Relaxed point defects in TiHfCa2O6 (P21/c)

Each is one defect in a periodic cell, named by the atoms that it adds and removes. Nearby atoms may have rearranged, and its site needn't be the most stable one. Unless it was free, the lattice is the bulk crystal's, which may come from another functional.

One O vacancy (Ca16Hf8O47Ti8, net moment 2 μB), relaxed in r2SCAN+U:
79
Lattice="0 10.9272 0 -7.7718 -5.4636 -5.5675 -7.8424 16.3909 5.6389" pbc="T T T"
O -7.455 3.912 -4.398
O -8.108 1.12 -3.973
O -8.113 6.684 -3.96
Ca -5.939 5.426 -3.057
Ca -5.925 -0.008 -3.008
O -9.651 8.734 -2.99
O -9.677 3.199 -2.94
Hf -3.898 -2.723 -2.787
Hf -3.89 2.749 -2.785
Ti -7.783 2.756 -2.738
O -5.906 2.254 -2.634
O -5.939 7.736 -2.61
Ti -7.858 8.101 -2.625
Ca -9.639 5.473 -2.498
Ca -9.61 10.997 -2.519
O -4.304 4.449 -1.718
O -12.121 9.897 -1.683
O -4.282 9.905 -1.708
O -12.103 15.374 -1.685
O -7.461 4.272 -1.63
O -7.463 9.782 -1.604
O -8.212 7.074 -1.152
O -8.137 12.505 -1.167
O -3.528 1.712 -1.057
O -3.487 7.162 -1.059
O -11.292 7.176 -1.015
O -11.335 12.654 -1.006
Ca -13.742 13.709 -0.253
Ca -5.962 13.712 -0.259
Ca -5.945 8.259 -0.212
O -1.884 10.472 -0.151
Ca -13.767 19.187 -0.206
O -1.869 4.957 -0.118
O -9.696 10.45 -0.134
O -9.706 15.867 -0.112
Hf -3.904 5.462 0.024
Hf -11.716 10.93 0.038
Ti -7.811 10.907 0.036
Hf -3.914 10.941 0.025
Hf -11.705 16.392 0.054
Ti -7.813 16.374 0.058
O -5.927 5.971 0.186
O -13.739 11.428 0.214
O -5.933 11.419 0.187
Ca -1.891 2.647 0.261
Ca -1.864 8.186 0.276
Ca -9.665 13.58 0.3
O -13.752 16.854 0.256
Ca -9.683 8.152 0.363
O -4.306 9.232 1.084
O -12.176 14.706 1.136
O -4.337 14.681 1.084
O -12.126 20.162 1.116
O -7.488 9.38 1.214
O -7.442 14.775 1.27
O -8.165 12.08 1.644
O -3.48 11.971 1.745
O -8.177 17.595 1.709
O -3.536 6.487 1.761
O -11.34 11.965 1.776
O -11.301 17.442 1.778
Ca -6.01 10.851 2.571
Ca -5.98 16.366 2.562
O -9.712 14.142 2.666
O -9.717 19.652 2.701
Hf -3.925 8.199 2.814
Ti -7.801 13.687 2.756
Hf -3.923 13.663 2.816
Ti -7.858 19.082 2.858
O -5.941 13.145 3.019
O -5.951 18.665 2.984
Ca -9.684 16.428 3.116
Ca -9.705 21.927 3.102
O -7.495 15.252 4.035
O -7.487 20.7 4.101
O -8.18 17.984 4.456
O -8.205 23.46 4.451
Ti -7.831 16.372 5.62
Ti -7.87 21.997 5.551
